Relaxed point defects in Cd5SeS4 (R3m)

Each is one defect in a periodic cell, named by the atoms that it adds and removes. Nearby atoms may have rearranged, and its site needn't be the most stable one. Unless it was free, the lattice is the bulk crystal's, which may come from another functional.

Ge in place of one S atom (Cd35GeS27Se7, charge -2), relaxed in r2SCAN+rVV10:
70
Lattice="-8.3411 -7.2236 0 2.0853 -10.8354 0 0 -2.4079 17.0432" pbc="T T T"
Cd -6.263 -10.853 0.035
Cd -2.072 -10.821 0.028
Cd -4.184 -7.223 0.033
Cd -2.087 -3.617 0.032
S -6.26 -18.092 2.454
S -4.144 -14.428 2.452
S -6.251 -10.846 2.539
S -2.079 -10.817 2.534
S -4.183 -7.229 2.539
S -0.022 -7.205 2.453
S -2.086 -3.615 2.536
Cd -6.254 -15.654 3.449
Cd -4.159 -12.065 3.376
Cd 0.019 -12.026 3.376
Cd -6.287 -8.421 3.378
Cd -2.06 -8.401 3.383
Cd -4.2 -4.807 3.377
Cd 0.003 -4.846 3.388
Ge -6.272 -15.636 5.939
S -0.125 -12.095 5.89
S -4.117 -11.973 5.892
S -6.234 -8.482 5.892
S -2.117 -8.409 5.899
S -4.107 -4.913 5.892
S 0.023 -4.689 5.9
Cd -6.23 -13.261 6.642
Cd -4.234 -16.855 6.677
Cd -2.16 -13.364 6.671
Cd -4.153 -9.61 6.714
Cd 0.041 -9.639 6.673
Cd -1.976 -6.013 6.665
Cd -0.055 -2.295 6.67
S -2.11 -13.278 9.232
S -2.049 -6.021 9.228
S -0.01 -2.371 9.232
S -4.112 -16.896 9.298
S -6.25 -13.167 9.278
S -0.071 -9.675 9.296
S -4.169 -9.63 9.267
Cd -6.262 -18.012 10.01
Cd -4.216 -14.477 10.001
Cd 0.049 -7.248 9.978
Cd -2.081 -3.611 9.999
Cd -2.121 -10.887 10.07
Cd -6.275 -10.793 10.063
Cd -4.116 -7.227 10.061
S 0.001 -7.235 12.549
S -6.256 -18.058 12.577
S -4.171 -14.445 12.571
S -2.112 -10.86 12.619
S -6.262 -10.815 12.614
S -4.152 -7.221 12.608
S -2.073 -3.607 12.551
Cd -6.256 -15.65 13.38
Cd -2.076 -15.637 13.368
Cd -4.198 -12.057 13.426
Cd 0.003 -12.042 13.384
Cd -6.254 -8.406 13.406
Cd -2.069 -8.44 13.385
Cd -0.002 -4.837 13.369
Se -6.252 -15.649 16.012
Se -2.048 -15.618 16.002
Se 0.005 -12.033 16.015
Se -6.26 -8.42 16.034
Se -2.119 -8.418 16.015
Se 0 -4.856 16.003
Se -4.18 -12.043 16.062
Cd -4.134 -16.829 17.011
Cd -0.019 -9.613 17.013
Cd -0.002 -2.447 17.012

Ge in place of one S atom (Cd35GeS27Se7, charge +2), relaxed in r2SCAN+rVV10:
70
Lattice="-8.3411 -7.2236 0 2.0853 -10.8354 0 0 -2.4079 17.0432" pbc="T T T"
Cd -3.886 -14.574 0.002
Cd -1.925 -3.789 0.017
Cd -8.027 -7.454 0.148
Cd 0.098 -7.382 0.066
Cd -3.834 -7.515 0.153
S -1.942 -10.851 2.439
S -4.088 -14.468 2.494
S -6.172 -10.947 2.459
S 0.127 -7.281 2.541
S -2.023 -3.676 2.513
S -6.159 -18.147 2.62
S -4.047 -7.345 2.631
Cd -4.026 -12.061 3.29
Cd -4.114 -4.896 3.305
Cd 0.059 -4.868 3.334
Cd -6.127 -15.717 3.36
Cd 0.069 -12.117 3.363
Cd -6.158 -8.548 3.369
Cd -1.932 -8.494 3.411
S -4.155 -12.024 5.813
S -4.159 -4.805 5.834
S -6.232 -15.652 5.893
S 0.007 -12.027 5.893
S -6.281 -8.439 5.889
S -2.071 -8.422 5.919
S 0 -4.847 5.855
Cd -4.124 -16.853 6.648
Cd -6.229 -13.228 6.642
Cd -2.089 -13.241 6.639
Cd -4.181 -9.63 6.63
Cd 0.009 -9.613 6.681
Cd -2.101 -6.004 6.685
Cd -0.013 -2.46 6.654
S -4.209 -16.787 9.219
S -2.182 -13.197 9.177
S -6.348 -13.137 9.191
S -4.288 -9.547 9.157
S -2.213 -5.944 9.226
S -0.102 -2.41 9.225
S -0.09 -9.552 9.266
Cd -6.314 -18.028 9.499
Cd -2.229 -10.79 9.887
Cd -4.288 -14.358 9.953
Cd -0.091 -7.099 9.953
Cd -6.309 -10.748 10.055
Cd -4.242 -7.207 10.077
Cd -2.223 -3.558 10.061
S -2.538 -10.602 12.408
S -4.32 -14.387 12.509
S -0.327 -6.957 12.506
S -0.203 -14.088 12.589
S -6.454 -10.676 12.597
S -4.386 -7.082 12.611
Cd -0.405 -11.552 13.091
Cd -4.425 -11.98 13.339
Cd -2.189 -15.501 13.368
Cd -6.553 -14.966 13.401
Cd -2.31 -8.284 13.416
Cd -0.265 -4.529 13.384
Cd -6.256 -8.396 13.714
Ge -6.528 -18.096 14.192
Se -6.102 -16.053 15.754
Se -3.997 -12.241 15.948
Se -1.861 -15.738 15.975
Se 0.434 -12.166 15.962
Se -1.918 -8.593 16.004
Se 0.135 -4.978 15.979
Se -5.901 -8.639 16.317
Cd -1.871 -13.362 16.979
Cd -6.103 -13.291 17.023

Ge in place of one S atom (Cd35GeS27Se7, charge +4), relaxed in r2SCAN+rVV10:
70
Lattice="-8.3411 -7.2236 0 2.0853 -10.8354 0 0 -2.4079 17.0432" pbc="T T T"
Cd -3.919 -14.315 0.118
Cd -2.223 -10.828 0.108
Cd -6.215 -10.729 0.122
Cd -4.14 -7.373 0.097
Cd -0.26 -7.072 0.133
Cd -2.106 -3.636 0.086
Cd 0.003 -0.295 0.122
S -4.168 -14.429 2.548
S -2.052 -10.788 2.545
S -4.23 -7.221 2.539
S -2.089 -3.604 2.55
S -6.249 -18.067 2.552
S -6.242 -10.873 2.557
S -0.011 -7.221 2.559
Cd -6.252 -15.65 3.35
Cd -4.121 -12.025 3.392
Cd 0.008 -12.045 3.398
Cd -6.278 -8.467 3.422
Cd -2.122 -8.382 3.396
Cd -4.169 -4.807 3.376
Cd -0.02 -4.814 3.39
S -6.251 -15.662 5.865
S -4.162 -12.034 5.884
S 0.013 -12.02 5.903
S -6.27 -8.423 5.922
S -2.108 -8.409 5.89
S -4.155 -4.802 5.876
S 0.005 -4.833 5.886
Cd -4.143 -16.831 6.641
Cd -6.241 -13.256 6.632
Cd -2.076 -13.233 6.649
Cd -0.022 -9.6 6.638
Cd -4.177 -9.635 6.66
Cd -2.086 -6.01 6.674
Cd -0.007 -2.445 6.653
S -4.136 -16.846 9.217
S -6.247 -13.215 9.178
S -2.103 -13.248 9.192
S -4.143 -9.644 9.203
S -0.017 -9.595 9.216
S -2.084 -6.017 9.213
S -0.011 -2.439 9.228
Cd -6.254 -18.06 9.451
Cd -4.197 -14.432 9.908
Cd -2.071 -10.866 9.922
Cd -6.223 -10.817 9.914
Cd -4.145 -7.258 9.916
Cd 0.026 -7.175 9.91
Cd -2.13 -3.617 9.918
S -4.071 -14.46 12.489
S -6.308 -10.89 12.498
S -2.105 -10.763 12.508
S -4.09 -7.232 12.493
S 0.006 -7.173 12.49
S -2.111 -3.652 12.493
Cd -4.17 -12.039 13.199
Cd -2.069 -15.733 13.358
Cd -1.989 -8.387 13.359
Cd -0.064 -4.782 13.357
Cd -6.212 -14.932 13.542
Cd -0.609 -12.382 13.548
Cd -5.626 -8.796 13.541
Ge -6.275 -18.065 14.788
Se -4.197 -12.072 15.894
Se -6.267 -15.839 16.025
Se -1.966 -15.535 15.975
Se -2.264 -8.402 15.975
Se -6.399 -8.344 16.032
Se 0.013 -4.986 15.976
Se 0.146 -11.954 16.051

Ge in place of one S atom (Cd35GeS27Se7, charge +1, atomic moments summing to 0.6 μB), relaxed in r2SCAN+rVV10:
70
Lattice="-8.3411 -7.2236 0 2.0853 -10.8354 0 0 -2.4079 17.0432" pbc="T T T"
Cd 0.214 -7.219 0.009
Cd -1.91 -3.642 0.011
Cd -3.935 -14.387 0.051
Cd -6.095 -10.688 0.053
Cd -3.882 -7.256 0.14
Cd -8.14 -7.164 0.065
S -1.944 -10.788 2.347
S 0.097 -7.22 2.519
S -2.01 -3.603 2.528
S -6.207 -18.015 2.565
S -4.068 -14.395 2.568
S -6.174 -10.782 2.56
S -4.066 -7.233 2.634
Cd -4.033 -11.958 3.27
Cd 0.05 -12.029 3.332
Cd -1.962 -8.452 3.341
Cd 0.083 -4.806 3.319
Cd -6.15 -15.606 3.372
Cd -6.205 -8.381 3.37
Cd -4.089 -4.803 3.359
S -4.163 -12.02 5.812
S -6.247 -15.642 5.912
S -0.014 -12.028 5.875
S -2.095 -8.452 5.863
S -6.308 -8.398 5.901
S -4.165 -4.81 5.897
S -0.008 -4.846 5.856
Cd -4.215 -9.624 6.616
Cd -0.029 -2.454 6.646
Cd -4.152 -16.833 6.718
Cd -6.237 -13.218 6.666
Cd -2.109 -13.232 6.665
Cd -0.011 -9.614 6.672
Cd -2.092 -6.051 6.663
S -4.317 -9.619 9.143
S -2.188 -13.27 9.21
S -6.336 -13.224 9.212
S -0.118 -9.617 9.246
S -2.181 -6.108 9.199
S -0.109 -2.487 9.222
S -4.247 -16.866 9.29
Cd -6.367 -18.112 9.602
Cd -2.26 -10.84 9.908
Cd -2.222 -3.717 9.969
Cd -4.288 -14.432 10.061
Cd -6.319 -10.839 10.084
Cd -4.25 -7.283 10.094
Cd -0.057 -7.192 10.066
S -2.502 -10.764 12.436
S -0.188 -14.533 12.503
S -4.345 -14.527 12.597
S -6.413 -10.795 12.608
S -4.297 -7.278 12.617
S -0.125 -7.169 12.6
Cd -0.432 -12.05 12.725
Cd -2.249 -15.717 13.405
Cd -4.414 -12.117 13.402
Cd -2.177 -8.436 13.417
Cd -0.153 -4.744 13.439
Cd -6.456 -15.536 13.585
Ge 1.729 -11.055 13.593
Cd -6.293 -8.456 13.653
Se 0.432 -11.905 15.7
Se -1.867 -15.61 16.007
Se -3.987 -11.995 16.001
Se -1.887 -8.451 16.035
Se 0.124 -4.75 16.06
Se -6.047 -15.535 16.179
Se -5.961 -8.425 16.272
Cd -1.823 -13.161 16.837

Ge in place of one S atom (Cd35GeS27Se7, charge +3, atomic moments summing to 0.5 μB), relaxed in r2SCAN+rVV10:
70
Lattice="-8.3411 -7.2236 0 2.0853 -10.8354 0 0 -2.4079 17.0432" pbc="T T T"
Cd -3.901 -14.493 0.048
Cd -2.045 -10.953 0.049
Cd -6.127 -10.738 0.056
Cd -8.165 -7.494 0.101
Cd -3.984 -7.446 0.105
Cd -0.041 -7.254 0.088
Cd -1.997 -3.746 0.052
S -4.116 -14.448 2.516
S -6.192 -10.912 2.503
S -1.98 -10.829 2.508
S 0.087 -7.263 2.542
S -2.045 -3.651 2.53
S -6.198 -18.124 2.564
S -4.111 -7.296 2.579
Cd -6.166 -15.706 3.346
Cd -4.064 -12.052 3.347
Cd -4.134 -4.865 3.331
Cd 0.034 -4.852 3.347
Cd 0.059 -12.096 3.383
Cd -6.199 -8.502 3.389
Cd -2.004 -8.438 3.394
S -4.157 -4.793 5.848
S -6.239 -15.656 5.872
S -4.164 -12.02 5.853
S 0.012 -12.021 5.899
S -6.275 -8.425 5.9
S -2.09 -8.412 5.897
S 0.001 -4.842 5.859
Cd -4.129 -16.835 6.639
Cd -6.238 -13.243 6.632
Cd -2.085 -13.227 6.639
Cd -4.18 -9.624 6.649
Cd -0.008 -9.6 6.649
Cd -0.007 -2.456 6.64
Cd -2.098 -6.004 6.669
S -4.184 -16.798 9.214
S -6.31 -13.16 9.181
S -2.154 -13.204 9.18
S -4.219 -9.58 9.186
S -0.061 -9.56 9.23
S -2.169 -5.976 9.21
S -0.065 -2.414 9.213
Cd -6.294 -18.033 9.446
Cd -4.254 -14.376 9.925
Cd -2.152 -10.811 9.909
Cd -0.048 -7.124 9.914
Cd -6.275 -10.766 9.977
Cd -4.215 -7.216 10.01
Cd -2.187 -3.58 9.959
S -4.201 -14.359 12.491
S -0.115 -14.314 12.521
S -6.398 -10.717 12.543
S -2.309 -10.643 12.461
S -0.191 -7.047 12.476
S -4.303 -7.134 12.566
Cd -0.513 -12.02 13.346
Cd -4.315 -11.941 13.268
Cd -2.159 -15.583 13.365
Cd -6.395 -14.905 13.428
Cd -2.192 -8.289 13.391
Cd -0.148 -4.648 13.356
Cd -6.062 -8.51 13.663
Ge -6.496 -18.04 14.365
Se -6.159 -16.005 15.813
Se -4.046 -12.18 15.912
Se -1.901 -15.676 15.977
Se 0.286 -12.079 15.963
Se -2.048 -8.524 15.997
Se 0.082 -5.002 15.964
Se -6.085 -8.554 16.265

Ge in place of one S atom (Cd80GeS63Se16, atomic moments summing to 1.1 μB), relaxed in r2SCAN+rVV10:
160
Lattice="-16.6823 0 0 -8.3411 -14.4473 0 -8.3411 4.8158 17.0432" pbc="T T T"
Cd -16.681 -14.436 0.018
Cd -8.342 -14.441 -0.001
Cd -18.769 -10.829 0.012
Cd -14.596 -10.845 -0.001
Cd -10.42 -10.826 -0.002
Cd -16.685 -7.232 0.019
Cd -12.528 -7.241 0.023
Cd -10.437 -3.621 0.006
Cd -2.082 -3.608 0
Cd -4.168 -0.002 0.001
S -22.942 -10.831 2.521
S -18.765 -10.829 2.535
S -14.593 -10.837 2.525
S -10.425 -10.83 2.526
S -20.853 -7.22 2.526
S -16.682 -7.226 2.543
S -12.516 -7.226 2.547
S -8.334 -7.217 2.505
S -18.766 -3.607 2.529
S -14.596 -3.609 2.525
S -10.429 -3.608 2.534
S -6.255 -3.616 2.51
S -16.682 0.004 2.527
S -12.513 0.003 2.524
S -8.34 0.005 2.541
S -4.17 0.002 2.528
Cd -25.025 -12.035 3.341
Cd -20.855 -12.034 3.33
Cd -16.68 -12.034 3.343
Cd -12.507 -12.038 3.342
Cd -22.94 -8.423 3.336
Cd -10.416 -8.421 3.335
Cd -20.854 -4.814 3.34
Cd -16.682 -4.814 3.34
Cd -12.513 -4.814 3.345
Cd -8.34 -4.815 3.335
Cd -18.767 -1.2 3.345
Cd -14.597 -1.202 3.339
Cd -10.429 -1.201 3.342
Cd -6.254 -1.211 3.335
Cd -18.773 -8.423 3.351
Cd -14.6 -8.434 3.35
S -25.026 -12.038 5.88
S -20.84 -12.025 5.864
S -16.676 -12.027 5.873
S -12.508 -12.035 5.878
S -22.938 -8.422 5.873
S -18.77 -8.418 5.887
S -14.597 -8.427 5.882
S -10.421 -8.423 5.872
S -20.854 -4.81 5.876
S -16.683 -4.823 5.874
S -12.51 -4.813 5.88
S -8.341 -4.811 5.872
S -18.766 -1.196 5.883
S -14.595 -1.203 5.876
S -10.426 -1.199 5.876
S -6.256 -1.2 5.871
Cd -25.021 -9.628 6.693
Cd -20.855 -9.624 6.698
Cd -16.684 -9.624 6.696
Cd -12.509 -9.626 6.688
Cd -22.939 -6.015 6.691
Cd -18.772 -6.011 6.705
Cd -14.595 -6.02 6.692
Cd -10.424 -6.017 6.693
Cd -20.855 -2.403 6.693
Cd -16.683 -2.416 6.676
Cd -12.508 -2.406 6.696
Cd -8.341 -2.404 6.691
Cd -18.771 1.21 6.708
Cd -14.584 1.213 6.66
Cd -10.419 1.211 6.68
Cd -6.256 1.208 6.684
S -25.019 -9.631 9.229
S -20.853 -9.623 9.236
S -16.684 -9.612 9.23
S -12.514 -9.627 9.221
S -22.94 -6.013 9.227
S -18.77 -5.998 9.243
S -14.596 -6.022 9.222
S -10.424 -6.017 9.229
S -20.859 -2.397 9.227
S -16.679 -2.44 9.212
S -12.509 -2.404 9.231
S -8.342 -2.4 9.228
S -14.549 1.223 9.197
S -10.406 1.223 9.209
S -6.255 1.222 9.216
S -18.748 1.199 9.253
Cd -27.111 -10.826 10.039
Cd -18.763 -10.825 10.048
Cd -14.603 -10.822 10.044
Cd -25.024 -7.221 10.047
Cd -20.853 -7.213 10.048
Cd -12.512 -7.22 10.044
Cd -22.942 -3.605 10.047
Cd -10.424 -3.61 10.049
Cd -20.862 0.009 10.043
Cd -16.615 -0.024 9.954
Cd -12.475 0.003 10.041
Cd -8.334 0.009 10.041
Cd -22.936 -10.827 10.056
Cd -16.685 -7.208 10.052
Cd -18.783 -3.594 10.075
Cd -14.584 -3.622 10.056
S -22.962 -10.851 12.598
S -18.772 -10.809 12.583
S -14.624 -10.793 12.577
S -27.191 -10.747 12.571
S -25.015 -7.226 12.584
S -20.852 -7.21 12.583
S -16.699 -7.177 12.585
S -12.53 -7.209 12.575
S -14.563 -3.662 12.576
S -22.945 -3.613 12.584
S -10.414 -3.622 12.586
S -18.786 -3.533 12.609
S -12.38 0.019 12.563
S -8.341 0.025 12.573
S -20.991 0.058 12.568
Ge -16.673 0 12.651
Cd -14.488 -1.206 13.244
Cd -27.129 -8.356 13.42
Cd -22.93 -8.433 13.397
Cd -18.764 -8.406 13.404
Cd -14.619 -8.392 13.4
Cd -25.018 -4.825 13.41
Cd -20.848 -4.799 13.401
Cd -16.702 -4.762 13.393
Cd -12.496 -4.822 13.417
Cd -22.999 -1.222 13.426
Cd -10.369 -1.228 13.424
Cd -18.921 -1.082 13.441
Cd -20.891 2.445 13.404
Cd -12.503 2.411 13.404
Cd -8.348 2.426 13.401
Cd -16.799 2.537 13.454
Se -14.58 -1.21 15.948
Se -31.281 -8.421 16.036
Se -22.938 -8.436 16.034
Se -18.769 -8.42 16.041
Se -29.189 -4.813 16.05
Se -25.021 -4.818 16.045
Se -20.857 -4.82 16.038
Se -16.686 -4.805 16.031
Se -25.021 2.415 16.037
Se -20.849 2.412 16.036
Se -12.51 2.409 16.039
Se -27.107 -8.422 16.051
Se -27.102 -1.207 16.055
Se -22.942 -1.205 16.056
Se -18.784 -1.215 16.077
Se -16.679 2.411 16.081
Cd -29.201 -9.63 17.039
Cd -14.606 -6.011 17.034
Cd -16.643 -2.386 17.014
Cd -12.529 -2.397 17.039
Cd -22.937 1.211 17.04
Cd -14.583 1.155 17.021

Ge in place of one S atom (Cd80GeS63Se16, charge -1, atomic moments summing to 0.5 μB), relaxed in r2SCAN+rVV10:
160
Lattice="-16.6823 0 0 -8.3411 -14.4473 0 -8.3411 4.8158 17.0432" pbc="T T T"
Cd -18.773 -10.818 0.008
Cd -14.586 -10.817 0
Cd -16.673 -7.237 0.011
Cd -12.466 -7.202 0.002
Cd -4.183 -7.212 0.027
Cd -16.679 -14.336 0.101
S -22.942 -10.826 2.511
S -18.772 -10.828 2.536
S -14.595 -10.827 2.528
S -10.423 -10.828 2.512
S -16.681 -7.248 2.536
S -12.507 -7.222 2.533
S -8.343 -7.21 2.478
S -18.767 -3.611 2.509
S -14.597 -3.611 2.51
S -10.436 -3.622 2.526
S -6.244 -3.619 2.531
S -16.684 0.003 2.509
S -12.508 0.006 2.512
S -4.176 0.004 2.51
S -20.849 -7.223 2.553
S -8.341 0.035 2.615
Cd -25.024 -12.037 3.329
Cd -20.865 -12.035 3.336
Cd -12.507 -12.036 3.326
Cd -22.957 -8.418 3.336
Cd -10.411 -8.421 3.337
Cd -16.683 -4.829 3.301
Cd -8.34 -4.815 3.34
Cd -18.775 -1.201 3.32
Cd -14.594 -1.199 3.322
Cd -10.435 -1.216 3.341
Cd -6.25 -1.215 3.345
Cd -16.682 -11.996 3.382
Cd -18.772 -8.431 3.374
Cd -14.586 -8.428 3.362
Cd -20.844 -4.812 3.359
Cd -12.521 -4.815 3.356
S -16.685 -4.86 5.837
S -25.023 -12.039 5.864
S -20.867 -12.043 5.875
S -16.688 -12.018 5.909
S -12.513 -12.039 5.862
S -22.945 -8.428 5.878
S -18.78 -8.438 5.908
S -14.589 -8.437 5.897
S -10.42 -8.43 5.878
S -20.851 -4.814 5.897
S -12.516 -4.818 5.893
S -8.342 -4.816 5.882
S -18.775 -1.203 5.856
S -14.595 -1.202 5.859
S -10.435 -1.208 5.885
S -6.253 -1.208 5.887
Cd -16.686 -2.44 6.598
Cd -25.024 -9.642 6.711
Cd -20.873 -9.644 6.718
Cd -16.684 -9.616 6.73
Cd -12.5 -9.642 6.712
Cd -22.942 -6.023 6.704
Cd -18.77 -6.024 6.71
Cd -14.602 -6.025 6.708
Cd -10.427 -6.024 6.703
Cd -20.848 -2.406 6.712
Cd -12.524 -2.408 6.71
Cd -8.346 -2.406 6.699
Cd -18.77 1.207 6.687
Cd -14.608 1.201 6.719
Cd -10.436 1.204 6.686
Cd -6.258 1.206 6.682
S -16.686 -2.569 9.119
S -12.478 -9.662 9.244
S -25.019 -9.646 9.241
S -18.786 -6.056 9.237
S -22.938 -6.02 9.239
S -14.584 -6.048 9.235
S -10.421 -6.021 9.239
S -20.851 -2.403 9.242
S -12.513 -2.405 9.24
S -8.341 -2.406 9.236
S -14.662 1.145 9.243
S -18.743 1.17 9.209
S -10.43 1.213 9.216
S -6.272 1.219 9.21
S -20.892 -9.673 9.25
S -16.683 -9.623 9.257
Cd -14.589 -10.832 10.048
Cd -20.87 -7.263 10.047
Cd -12.5 -7.252 10.045
Cd -25.022 -7.239 10.048
Cd -22.936 -3.608 10.05
Cd -20.852 0.026 10.019
Cd -12.536 0.02 10.036
Cd -8.349 0.008 10.04
Cd -27.075 -10.895 10.092
Cd -22.976 -10.911 10.099
Cd -18.775 -10.837 10.051
Cd -16.683 -7.216 10.064
Cd -18.782 -3.645 10.063
Cd -14.587 -3.635 10.068
Cd -10.431 -3.609 10.052
Cd -16.735 -0.238 10.094
S -21.018 0.065 12.54
S -27.102 -10.78 12.613
S -22.95 -10.797 12.62
S -18.761 -10.797 12.581
S -14.61 -10.792 12.58
S -25.016 -7.218 12.58
S -20.847 -7.213 12.578
S -16.684 -7.157 12.592
S -12.514 -7.213 12.577
S -22.943 -3.616 12.583
S -18.808 -3.601 12.579
S -14.545 -3.611 12.584
S -10.408 -3.62 12.584
S -8.333 0.028 12.571
S -12.333 0.05 12.553
Ge -16.644 0.071 12.657
Cd -18.863 -1.083 13.192
Cd -14.481 -1.103 13.249
Cd -27.115 -8.395 13.404
Cd -22.925 -8.408 13.401
Cd -18.75 -8.394 13.392
Cd -14.616 -8.387 13.391
Cd -25.017 -4.827 13.402
Cd -20.856 -4.818 13.405
Cd -12.498 -4.82 13.408
Cd -16.678 -4.719 13.382
Cd -22.992 -1.226 13.43
Cd -10.353 -1.231 13.431
Cd -12.525 2.439 13.379
Cd -8.344 2.432 13.386
Cd -20.845 2.455 13.38
Cd -16.701 2.415 13.588
Se -18.778 -1.2 15.924
Se -31.274 -8.417 16.029
Se -27.105 -8.402 16.044
Se -22.933 -8.402 16.041
Se -18.771 -8.42 16.029
Se -29.188 -4.799 16.044
Se -25.02 -4.819 16.035
Se -20.849 -4.798 16.04
Se -16.682 -4.795 16.022
Se -14.557 -1.212 15.971
Se -25.02 2.414 16.024
Se -20.839 2.407 16.023
Se -12.517 2.405 16.022
Se -27.097 -1.216 16.06
Se -22.931 -1.215 16.058
Se -16.677 2.506 16.22
Cd -29.186 -9.634 17.023
Cd -16.682 -9.623 17.021
Cd -18.76 -6.008 17.022
Cd -14.602 -6.004 17.022
Cd -16.681 -2.355 16.972
Cd -22.929 1.211 17.018
Cd -18.76 1.161 17.023
Cd -14.596 1.165 17.028
Cd -10.43 1.208 17.017
Cd -12.518 4.807 17.022
